Relaxed surfaces of TiCuGe (Pnma)

Miller indices refer to the conventional cell with roughly a = 6.3 Å, b = 3.8 Å, c = 7.3 Å. A slab's termination, or an adsorbate's site, needn't be the most stable one. Unless it was free, the lattice is the bulk crystal's, which may come from another functional.

A (210) slab with H added as an adsorbate (16 Cu, 16 Ge, 1 H and 16 Ti atoms), relaxed in RPBE with the first 24 atoms held:
49
Lattice="7.396 0 0 0 9.9934 0 0 0 23.3957" pbc="T T F"
Ge 6.477 2.312 6.041
Ge 4.617 7.309 6.041
Ti 5.155 4.71 6.473
Ti 5.939 9.707 6.473
Cu 4.111 1.809 6.669
Cu 6.983 6.806 6.669
Cu 0.409 4.26 6.851
Cu 3.289 9.257 6.851
Ge 2.767 3.778 7.149
Ge 0.931 8.775 7.149
Ti 1.286 1.449 7.301
Ti 2.412 6.446 7.301
Ge 4.597 0.315 8.638
Ge 6.497 5.312 8.638
Ti 6.057 2.66 8.765
Ti 5.037 7.657 8.765
Cu 4.107 4.796 9.071
Cu 6.987 9.793 9.071
Cu 3.229 2.243 9.295
Cu 0.469 7.24 9.295
Ti 1.349 4.326 9.663
Ti 2.349 9.323 9.663
Ge 0.911 1.69 9.886
Ge 2.787 6.687 9.886
Ge 4.606 3.296 11.022
Ge 6.482 8.295 11.003
Ti 5.046 0.666 11.233
Ti 6.051 5.662 11.239
Cu 6.924 2.755 11.611
Cu 4.162 7.759 11.589
Cu 0.409 0.188 11.806
Cu 3.289 5.186 11.813
Ti 2.329 2.348 12.158
Ti 1.327 7.317 12.158
Ge 0.909 4.677 12.252
Ge 2.792 9.683 12.258
Ti 4.984 3.557 13.618
Ti 6.129 8.524 13.586
Ge 6.46 1.185 13.715
Ge 4.627 6.247 13.704
Cu 4.101 0.738 14.045
Cu 6.975 5.723 14.094
Cu 3.281 8.194 14.225
Cu 0.409 3.147 14.254
Ti 1.441 0.253 14.417
Ti 2.304 5.262 14.398
H 6.558 4.18 14.822
Ge 2.792 2.675 14.881
Ge 0.932 7.666 14.887

A (210) slab with N added as an adsorbate (16 Cu, 16 Ge, 1 N and 16 Ti atoms), relaxed in RPBE with the first 24 atoms held:
49
Lattice="7.396 0 0 0 9.9934 0 0 0 23.3957" pbc="T T F"
Ge 6.477 2.312 6.041
Ge 4.617 7.309 6.041
Ti 5.155 4.71 6.473
Ti 5.939 9.707 6.473
Cu 4.111 1.809 6.669
Cu 6.983 6.806 6.669
Cu 0.409 4.26 6.851
Cu 3.289 9.257 6.851
Ge 2.767 3.778 7.149
Ge 0.931 8.775 7.149
Ti 1.286 1.449 7.301
Ti 2.412 6.446 7.301
Ge 4.597 0.315 8.638
Ge 6.497 5.312 8.638
Ti 6.057 2.66 8.765
Ti 5.037 7.657 8.765
Cu 4.107 4.796 9.071
Cu 6.987 9.793 9.071
Cu 3.229 2.243 9.295
Cu 0.469 7.24 9.295
Ti 1.349 4.326 9.663
Ti 2.349 9.323 9.663
Ge 0.911 1.69 9.886
Ge 2.787 6.687 9.886
Ge 4.614 3.311 10.99
Ge 6.485 8.29 11.06
Ti 5.026 0.674 11.233
Ti 6.067 5.658 11.224
Cu 6.928 2.785 11.554
Cu 4.176 7.752 11.622
Cu 0.424 0.177 11.82
Cu 3.323 5.211 11.824
Ti 2.381 2.35 12.114
Ti 1.35 7.312 12.129
Ge 0.94 4.664 12.245
Ge 2.774 9.675 12.276
Ge 6.434 1.302 13.587
Ti 4.953 3.532 13.581
Ge 4.671 6.207 13.766
Ti 6.264 8.589 13.794
Cu 4.089 0.752 14.016
Cu 7.006 5.677 13.992
Cu 0.444 3.157 14.209
Cu 3.319 8.171 14.175
Ti 2.321 5.164 14.42
Ti 1.304 0.173 14.5
Ge 2.784 2.63 14.881
Ge 1.131 7.352 15.034
N 0.053 8.939 15.261

A (210) slab (16 Cu, 16 Ge and 16 Ti atoms), relaxed in RPBE with the first 24 atoms held:
48
Lattice="7.396 0 0 0 9.9934 0 0 0 23.3957" pbc="T T F"
Ge 6.477 2.312 6.041
Ge 4.617 7.309 6.041
Ti 5.155 4.71 6.473
Ti 5.939 9.707 6.473
Cu 4.111 1.809 6.669
Cu 6.983 6.806 6.669
Cu 0.409 4.26 6.851
Cu 3.289 9.257 6.851
Ge 2.767 3.778 7.149
Ge 0.931 8.775 7.149
Ti 1.286 1.449 7.301
Ti 2.412 6.446 7.301
Ge 4.597 0.315 8.638
Ge 6.497 5.312 8.638
Ti 6.057 2.66 8.765
Ti 5.037 7.657 8.765
Cu 4.107 4.796 9.071
Cu 6.987 9.793 9.071
Cu 3.229 2.243 9.295
Cu 0.469 7.24 9.295
Ti 1.349 4.326 9.663
Ti 2.349 9.323 9.663
Ge 0.911 1.69 9.886
Ge 2.787 6.687 9.886
Ge 4.613 3.306 11.008
Ge 6.479 8.304 11.009
Ti 5.044 0.67 11.234
Ti 6.046 5.667 11.232
Cu 6.929 2.753 11.604
Cu 4.164 7.753 11.602
Cu 0.408 0.201 11.826
Cu 3.29 5.195 11.825
Ti 2.361 2.337 12.128
Ti 1.334 7.336 12.128
Ge 0.902 4.684 12.255
Ge 2.793 9.678 12.26
Ti 4.981 3.542 13.596
Ti 6.112 8.544 13.597
Ge 4.631 6.212 13.748
Ge 6.462 1.218 13.751
Cu 4.104 0.747 14.038
Cu 6.989 5.727 14.045
Cu 0.414 3.191 14.217
Cu 3.28 8.178 14.219
Ti 1.454 0.286 14.427
Ti 2.242 5.287 14.422
Ge 2.774 2.687 14.855
Ge 0.919 7.681 14.857
